Relaxed surfaces of ZnO2Mg (P3m1)

Miller indices refer to the conventional cell with roughly a = 3.3 Å, c = 5.1 Å. A slab's termination, or an adsorbate's site, needn't be the most stable one. Unless it was free, the lattice is the bulk crystal's, which may come from another functional.

A (10-10) slab (6 Mg, 12 O and 6 Zn atoms), relaxed in r2SCAN with the first 8 atoms held:
24
Lattice="3.2609 0 0 0 5.1279 0 0 0 29.3816" pbc="T T F"
Zn 1.63 0.021 12.808
O 1.63 2 12.808
Mg 0 2.554 13.749
O 0 4.537 13.749
Zn 0 0.021 15.632
O 0 2 15.632
Mg 1.63 2.554 16.573
O 1.63 4.537 16.573
O 1.63 1.966 7.241
Zn 1.63 0.152 7.491
Mg 0 2.547 8.03
O 0 4.5 8.133
Zn 0 0.033 10.039
O 0 1.991 9.98
Mg 1.63 2.543 10.908
O 1.63 4.525 10.932
Zn 1.63 0.007 18.471
O 1.63 1.996 18.458
Mg 0 2.557 19.364
O 0 4.537 19.403
O 0 2.014 21.283
Zn 0 0.008 21.353
Mg 1.63 2.689 22.01
O 1.63 4.564 22.203

A (11-20) slab (7 Mg, 14 O and 7 Zn atoms), relaxed in r2SCAN:
28
Lattice="5.1279 0 0 0 5.6481 0 0 0 24.1028" pbc="T T F"
O 4.513 1.857 7.152
Mg 2.624 1.983 7.246
O 1.959 3.755 7.2
Zn 0.12 3.558 7.44
Zn 0.006 0.933 8.748
O 1.989 0.962 8.769
Mg 2.545 4.733 8.757
O 4.517 4.713 8.809
Mg 2.543 1.902 10.416
O 4.532 1.888 10.411
Zn 0.016 3.77 10.449
O 1.993 3.791 10.417
Zn 0.01 0.963 12.051
O 1.992 0.965 12.051
Mg 2.543 4.73 12.051
O 4.525 4.727 12.051
Mg 2.543 1.902 13.687
O 4.532 1.888 13.692
Zn 0.016 3.77 13.654
O 1.993 3.791 13.686
O 1.989 0.962 15.334
Mg 2.545 4.733 15.346
O 4.517 4.713 15.294
Zn 0.006 0.933 15.355
Zn 0.12 3.558 16.663
Mg 2.624 1.983 16.857
O 1.959 3.755 16.903
O 4.513 1.857 16.951
